Relaxed point defects in LaMnTi2O6 (P42/nmc)

Each is one defect in a periodic cell, named by the atoms that it adds and removes. Nearby atoms may have rearranged, and its site needn't be the most stable one. Unless it was free, the lattice is the bulk crystal's, which may come from another functional.

One O vacancy (La8Mn8O47Ti16, net moment 7.8 μB), relaxed in r2SCAN:
79
Lattice="-7.6438 -7.6438 0 0 7.6438 7.8025 -15.2876 15.2876 15.605" pbc="T T T"
O -4.222 -0.452 1.941
O -7.192 -3.422 1.96
Mn -5.632 -2.012 1.951
Mn -1.904 1.904 1.951
O -9.543 -4.181 3.393
O -4.24 1.906 3.666
O -8.045 -1.922 4.149
O -5.719 -0.344 4.428
La -5.756 1.897 5.659
O -11.055 0.383 5.849
O -8.03 0.387 5.849
O -3.387 3.406 5.819
Mn -9.528 1.884 6.041
La -1.897 5.728 6.034
O -7.3 5.719 7.276
O -4.16 5.704 7.288
O -13.365 0.401 7.555
O -5.697 3.398 7.592
Ti -3.797 3.769 7.718
Ti -11.463 3.826 7.814
Ti -7.621 3.83 7.803
Ti -7.637 7.64 7.823
Ti -3.822 7.615 7.797
O -9.55 4.24 8.038
O -1.907 7.229 8.032
O -11.106 1.899 8.311
O -7.995 1.914 8.288
La -13.364 1.889 9.566
O -11.866 7.228 9.75
O -14.872 4.223 9.756
O -11.855 4.211 9.753
Mn -13.37 5.727 9.753
O -7.225 7.225 9.753
La -9.532 5.721 9.94
O -17.222 3.497 11.149
O -9.55 7.963 11.17
O -7.235 9.548 11.447
O -11.879 9.557 11.457
Ti -11.469 3.819 11.692
Ti -15.265 7.627 11.708
Ti -11.437 7.647 11.7
Ti -7.64 7.637 11.683
Ti -7.645 11.455 11.71
Ti -11.413 11.441 11.788
O -11.044 5.725 11.939
O -15.688 5.722 11.953
O -13.362 7.301 12.21
O -5.724 11.793 12.225
La -13.372 9.54 13.472
Mn -13.371 5.737 13.647
O -8.039 11.055 13.642
O -18.699 8.039 13.666
O -15.675 8.03 13.658
O -11.05 11.031 13.687
O -15.67 11.055 13.658
Mn -13.381 13.371 13.662
La -9.541 13.4 13.848
O -14.944 13.362 15.098
O -11.793 13.368 15.084
O -21.009 8.044 15.356
O -13.368 11.044 15.369
Ti -19.099 7.645 15.599
Ti -15.291 11.437 15.608
Ti -15.27 15.265 15.601
O -17.201 11.879 15.852
O -9.548 14.878 15.862
O -15.606 9.55 16.138
O -18.785 9.578 16.16
La -21.028 9.526 17.378
Mn -17.205 9.561 17.556
O -14.889 14.889 17.556
La -17.17 13.384 17.734
O -17.201 15.639 19.021
O -14.872 17.195 19.277
Ti -19.117 15.265 19.506
Ti -15.259 19.109 19.511
O -18.685 13.341 19.717
O -13.348 19.447 20.021
Mn -17.171 17.172 21.268
